Relaxed surfaces of InAlP2 (P-4m2)

Miller indices refer to the conventional cell with roughly a = 4.0 Å, c = 5.7 Å. A slab's termination, or an adsorbate's site, needn't be the most stable one. Unless it was free, the lattice is the bulk crystal's, which may come from another functional.

A (100) slab (4 Al, 4 In and 8 P atoms), relaxed in r2SCAN+rVV10 with the first 8 atoms held:
16
Lattice="4.0068 0 0 0 5.6767 0 0 0 28.3637" pbc="T T F"
In 0 0 11.177
P 2.003 1.546 11.177
Al 2.003 2.838 13.18
P 0 4.13 13.18
In 0 0 15.184
P 2.003 1.546 15.184
Al 2.003 2.838 17.187
P 0 4.13 17.187
P 2.003 1.713 7.033
In 0 0.373 7.591
Al 2.003 2.807 9.126
P 0 4.104 9.162
P 2.003 1.504 19.158
In 0 5.625 19.288
Al 2.003 3.201 20.77
P 0 4.226 21.437

A (112) slab (7 Al, 7 In and 14 P atoms), relaxed in r2SCAN+rVV10:
28
Lattice="5.6664 0 0 0 8.0208 0 0 0 26.5509" pbc="T T F"
P 4.292 1.912 6.968
P 4.068 6.13 7.154
In 5.367 4.057 7.653
Al 5.331 7.998 7.72
In 2.934 2.016 9.141
Al 2.912 6.025 9.214
P 1.498 7.942 9.173
P 1.509 4.107 9.387
P 4.321 5.943 11.162
In 0.072 0.029 11.286
P 4.291 2.109 11.333
Al 0.065 4.015 11.297
P 1.498 3.943 13.19
Al 2.908 2.023 13.275
In 2.928 6.034 13.275
P 1.498 0.104 13.361
P 4.291 1.938 15.218
Al 0.065 0.032 15.254
In 0.072 4.017 15.264
P 4.321 6.124 15.389
P 1.509 7.96 17.164
Al 2.912 6.043 17.337
In 2.934 2.03 17.41
P 1.498 4.125 17.378
Al 5.331 4.069 18.831
In 5.367 8.01 18.897
P 4.068 5.937 19.397
P 4.292 2.135 19.583

A (001) slab (6 Al, 6 In and 12 P atoms), relaxed in r2SCAN+rVV10:
24
Lattice="5.6664 0 0 0 5.6664 0 0 0 31.37" pbc="T T F"
In 0 0 8.271
P 1.658 1.658 8.625
P 4.008 4.008 8.625
Al 2.833 0 9.986
Al 0 2.833 9.986
P 4.26 1.407 11.298
P 1.407 4.26 11.298
In 2.833 2.833 12.831
In 0 0 12.858
P 1.422 1.422 14.393
P 4.245 4.245 14.393
Al 2.833 0 15.685
Al 0 2.833 15.685
P 4.255 1.412 16.977
P 1.412 4.255 16.977
In 0 0 18.539
In 2.833 2.833 18.512
P 1.426 1.426 20.072
P 4.24 4.24 20.072
Al 2.833 0 21.384
Al 0 2.833 21.384
P 4.492 1.175 22.745
P 1.175 4.492 22.745
In 2.833 2.833 23.099

A (113) slab (14 Al, 14 In and 28 P atoms), relaxed in r2SCAN+rVV10 with the first 22 atoms held:
56
Lattice="10.6064 0 0 -3.0273 10.9211 0 0 0 25.3548" pbc="T T F"
P 7.65 0.651 10.816
P 6.136 6.111 10.816
Al 8.341 5.252 11.104
Al 6.828 10.713 11.104
P 0.697 1.663 11.391
P -0.817 7.124 11.391
In 3.038 0.842 11.891
In 1.525 6.303 11.891
P 4.623 2.751 12.39
P 3.109 8.212 12.39
Al 6.828 1.893 12.677
Al 5.314 7.353 12.677
P 8.276 3.764 12.965
P 6.762 9.225 12.965
In 0.011 2.943 13.464
In -1.503 8.404 13.464
P 1.595 4.852 13.963
P 0.082 10.313 13.963
Al 3.8 3.994 14.251
Al 2.287 9.454 14.251
P 6.762 0.404 14.539
P 5.249 5.865 14.539
P 1.612 2.22 7.52
In 10.183 0.785 7.821
P 5.347 2.825 8.047
P -0.493 6.419 7.971
P 3.36 8.316 8.04
Al 3.571 1.329 8.395
Al 1.816 6.58 8.52
In 7.743 2.099 8.58
In 5.583 7.786 9.017
P -1.204 4.49 9.11
P 7.493 9.474 9.116
Al -0.961 8.372 9.427
Al 0.824 3.234 9.525
P 0.55 10.318 9.743
P 2.397 4.899 9.962
In 4.773 4.058 10.19
In 2.971 9.66 10.243
In 6.011 10.388 15.11
In 7.608 4.947 15.171
P 0.049 1.334 15.402
P -1.273 6.835 15.612
Al 2.266 0.727 15.835
Al 1.004 5.978 15.926
P 2.26 8.054 16.239
P 3.302 2.854 16.293
In 4.711 7.517 16.33
In 6.207 1.621 16.822
Al -0.474 3.021 16.872
Al -2.048 8.601 16.936
P 7.865 3.557 17.323
P 6.298 9.105 17.331
P 1.609 4.09 17.383
In 1.622 10.216 17.556
P -0.866 10.375 17.841
